Relaxed structures: Fd-3m Ge(111) on F-43m BAs(111)B

3 cells of Ge(111) on 4 of BAs(111)B, with [11-2] along [10-1]; the film is strained by −2.4% and −2.4% in the plane and +1.4% along its normal. The learned potential PET-MAD placed the film on the substrate, for up to three pairs of terminations. DFT then relaxed up to 6 Å on each side of the interface, with the rest of the substrate held and the rest of the film rigid, and the same atoms of each slab alone.

The interface (As32B32Ge42H3), relaxed in r2SCAN+rVV10:
109
Lattice="6.7606 0 0 -3.3803 5.8548 0 0 0 57.6" pbc="T T F"
B 1.694 1.057 6.632
B 0.07 3.866 6.631
B 3.316 3.871 6.633
As -0.113 1.885 6.774
As 3.495 1.893 6.772
As -1.687 4.883 6.833
As 1.692 5.016 6.773
B -0.004 1.949 8.922
B 3.39 1.949 8.922
B 1.693 4.89 8.921
B -1.687 4.881 8.979
As -0.001 0.005 9.628
As 3.387 0.005 9.627
As -1.688 2.926 9.628
As 1.693 2.931 9.614
B 0 0 11.685
B 3.38 0 11.685
B -1.69 2.927 11.685
B 1.69 2.927 11.685
As 1.69 0.976 12.375
As 5.07 0.976 12.375
As 0 3.903 12.375
As 3.38 3.903 12.375
B 1.69 0.976 14.445
B 5.07 0.976 14.445
B 0 3.903 14.445
B 3.38 3.903 14.445
As 0 1.952 15.135
As 3.38 1.952 15.135
As -1.69 4.879 15.135
As 1.69 4.879 15.135
B 0 1.952 17.205
B 3.38 1.952 17.205
B -1.69 4.879 17.205
B 1.69 4.879 17.205
As 0 0 17.895
As 3.38 0 17.895
As -1.69 2.927 17.895
As 1.69 2.927 17.895
B 0 0 19.965
B 3.38 0 19.965
B -1.69 2.927 19.965
B 1.69 2.927 19.965
As 1.69 0.976 20.655
As 5.07 0.976 20.655
As 0 3.903 20.655
As 3.38 3.903 20.655
B 1.701 0.972 22.72
B 5.068 0.978 22.716
B -0.005 3.893 22.722
B 3.378 3.917 22.732
As 0.007 1.928 23.404
As 3.387 1.964 23.419
As -1.681 4.883 23.423
As 1.667 4.888 23.402
B 0.008 1.915 25.47
B 3.38 1.967 25.5
B -1.686 4.881 25.498
B 1.658 4.884 25.455
As -1.651 2.922 26.147
As 1.672 2.933 26.148
As 3.358 0.047 26.226
As 3.355 5.79 26.192
B 1.409 3.376 28.124
Ge -0.645 3.076 28.411
Ge 2.821 4.882 28.516
Ge 3.31 0.423 28.806
Ge 1.693 2.014 29.609
Ge 5.67 1.036 29.659
Ge -1.768 4.699 29.651
Ge 1.859 2.726 31.947
Ge 5.271 0.834 32.053
Ge -1.567 4.704 32.069
Ge 0.737 4.696 32.826
Ge 0.746 0.828 32.934
Ge 4.082 2.743 32.898
Ge 0.728 0.788 35.333
Ge 4.108 2.74 35.333
Ge 0.728 4.692 35.333
Ge 2.981 0.788 36.196
Ge -0.399 2.74 36.196
Ge 2.981 4.692 36.196
Ge 2.982 0.788 38.646
Ge -0.399 2.74 38.646
Ge 2.982 4.692 38.646
Ge 5.235 0.788 39.509
Ge 1.855 2.74 39.509
Ge -1.526 4.692 39.509
Ge 5.235 0.788 41.959
Ge 1.855 2.74 41.959
Ge -1.526 4.692 41.959
Ge 0.728 0.788 42.822
Ge 4.108 2.74 42.822
Ge 0.728 4.692 42.822
Ge 0.734 0.788 45.27
Ge 4.115 2.74 45.27
Ge 0.734 4.691 45.27
Ge 2.988 0.79 46.134
Ge -0.392 2.741 46.134
Ge 2.988 4.693 46.134
Ge 2.993 0.794 48.576
Ge -0.388 2.746 48.576
Ge 2.993 4.697 48.576
Ge 5.247 0.794 49.401
Ge 1.866 2.746 49.401
Ge -1.514 4.698 49.401
H 5.253 0.797 50.94
H 1.872 2.749 50.94
H -1.508 4.701 50.94

The strained slab of Fd-3m Ge(111) alone (Ge42H3), relaxed in r2SCAN+rVV10:
45
Lattice="6.7606 0 0 -3.3803 5.8548 0 0 0 35.84" pbc="T T F"
Ge -0.428 2.625 6.58
Ge 2.946 4.58 6.581
Ge 2.949 0.675 7.616
Ge 5.38 0.684 7.812
Ge 1.74 2.785 7.813
Ge -1.643 4.431 7.809
Ge 5.201 0.679 10.278
Ge 1.821 2.63 10.279
Ge -1.56 4.581 10.278
Ge 0.705 0.68 11.168
Ge 4.071 2.624 11.17
Ge 0.691 4.592 11.168
Ge 0.695 0.686 13.611
Ge 4.075 2.638 13.611
Ge 0.695 4.589 13.611
Ge 2.948 0.686 14.474
Ge -0.432 2.638 14.474
Ge 2.948 4.589 14.474
Ge 2.948 0.686 16.924
Ge -0.432 2.638 16.924
Ge 2.948 4.589 16.924
Ge 5.202 0.686 17.787
Ge 1.821 2.638 17.787
Ge -1.559 4.589 17.787
Ge 5.202 0.686 20.237
Ge 1.822 2.638 20.237
Ge -1.559 4.589 20.237
Ge 0.695 0.686 21.1
Ge 4.075 2.638 21.1
Ge 0.695 4.589 21.1
Ge 0.701 0.686 23.547
Ge 4.081 2.637 23.547
Ge 0.701 4.589 23.547
Ge 2.955 0.688 24.411
Ge -0.426 2.639 24.411
Ge 2.955 4.591 24.411
Ge 2.96 0.692 26.854
Ge -0.421 2.643 26.854
Ge 2.96 4.595 26.854
Ge 5.213 0.692 27.679
Ge 1.833 2.644 27.679
Ge -1.547 4.595 27.679
H 5.219 0.695 29.218
H 1.839 2.647 29.218
H -1.541 4.598 29.218

The interface (As32B32Ge42H3), relaxed in r2SCAN+rVV10:
109
Lattice="6.7606 0 0 -3.3803 5.8548 0 0 0 60.48" pbc="T T F"
As -1.663 2.957 7.121
B -0.207 2.083 8.621
B 3.59 2.071 8.606
B -1.675 4.649 8.671
B 1.708 4.897 8.901
As 0.042 0.033 9.133
As 3.376 0.027 9.13
As 1.701 2.928 9.131
As 5.049 2.938 9.766
B 0.003 0.014 11.336
B 3.379 0.015 11.334
B 1.688 2.916 11.352
B 5.074 2.916 11.683
As 5.07 0.942 12.114
As 1.693 0.97 12.053
As 0.021 3.933 12.111
As 3.356 3.918 12.107
B 1.69 0.976 14.169
B 5.07 0.976 14.169
B 0 3.903 14.169
B 3.38 3.903 14.169
As 0 1.952 14.859
As 3.38 1.952 14.859
As -1.69 4.879 14.859
As 1.69 4.879 14.859
B 0 1.952 16.929
B 3.38 1.952 16.929
B -1.69 4.879 16.929
B 1.69 4.879 16.929
As 0 0 17.619
As 3.38 0 17.619
As -1.69 2.927 17.619
As 1.69 2.927 17.619
B 0 0 19.689
B 3.38 0 19.689
B -1.69 2.927 19.689
B 1.69 2.927 19.689
As 1.69 0.976 20.379
As 5.07 0.976 20.379
As 0 3.903 20.379
As 3.38 3.903 20.379
B 1.69 0.976 22.449
B 5.07 0.976 22.449
B 0 3.903 22.449
B 3.38 3.903 22.449
As 0 1.952 23.139
As 3.38 1.952 23.139
As -1.69 4.879 23.139
As 1.69 4.879 23.139
B 3.38 1.952 25.095
B 0.003 1.948 25.256
B -1.696 4.878 25.256
B 1.69 4.884 25.256
As 6.759 0 25.945
As 3.372 0.053 25.897
As 1.738 2.908 25.898
As 5.028 2.896 25.897
B 3.4 0.867 27.8
B 2.428 2.475 27.802
B 4.31 2.513 27.8
B 6.759 0 28.005
As 1.62 0.947 28.871
As 5.125 0.928 28.868
As 3.393 3.976 28.867
Ge 4.572 0.103 31.17
Ge 1.161 1.838 31.172
Ge 4.368 3.924 31.175
Ge -0.012 3.908 31.733
Ge 3.367 1.954 32.132
Ge 6.747 0.005 32.181
Ge -0.017 3.903 34.33
Ge 6.745 0.002 34.591
Ge 3.365 1.953 34.554
Ge -1.124 1.995 35.347
Ge 2.193 3.9 35.346
Ge -1.115 5.82 35.346
Ge 5.616 1.951 37.793
Ge 2.236 3.902 37.793
Ge -1.144 5.854 37.793
Ge 1.109 1.951 38.656
Ge 4.489 3.902 38.656
Ge 1.109 5.854 38.656
Ge 1.109 1.951 41.106
Ge 4.49 3.902 41.106
Ge 1.109 5.854 41.106
Ge 3.363 1.951 41.969
Ge -0.018 3.902 41.969
Ge 3.363 5.854 41.969
Ge 3.363 1.951 44.418
Ge -0.017 3.902 44.418
Ge 3.363 5.854 44.418
Ge 5.616 1.951 45.282
Ge 2.236 3.902 45.282
Ge -1.144 5.854 45.282
Ge 5.623 1.95 47.729
Ge 2.243 3.902 47.729
Ge -1.138 5.854 47.729
Ge 4.496 0.001 48.593
Ge 1.116 1.952 48.593
Ge 4.496 3.904 48.593
Ge 4.501 0.005 51.036
Ge 1.121 1.956 51.036
Ge 4.501 3.908 51.036
Ge 6.755 0.005 51.86
Ge 3.374 1.957 51.86
Ge -0.006 3.908 51.86
H 0 0.008 53.4
H 3.38 1.96 53.4
H 0 3.911 53.4
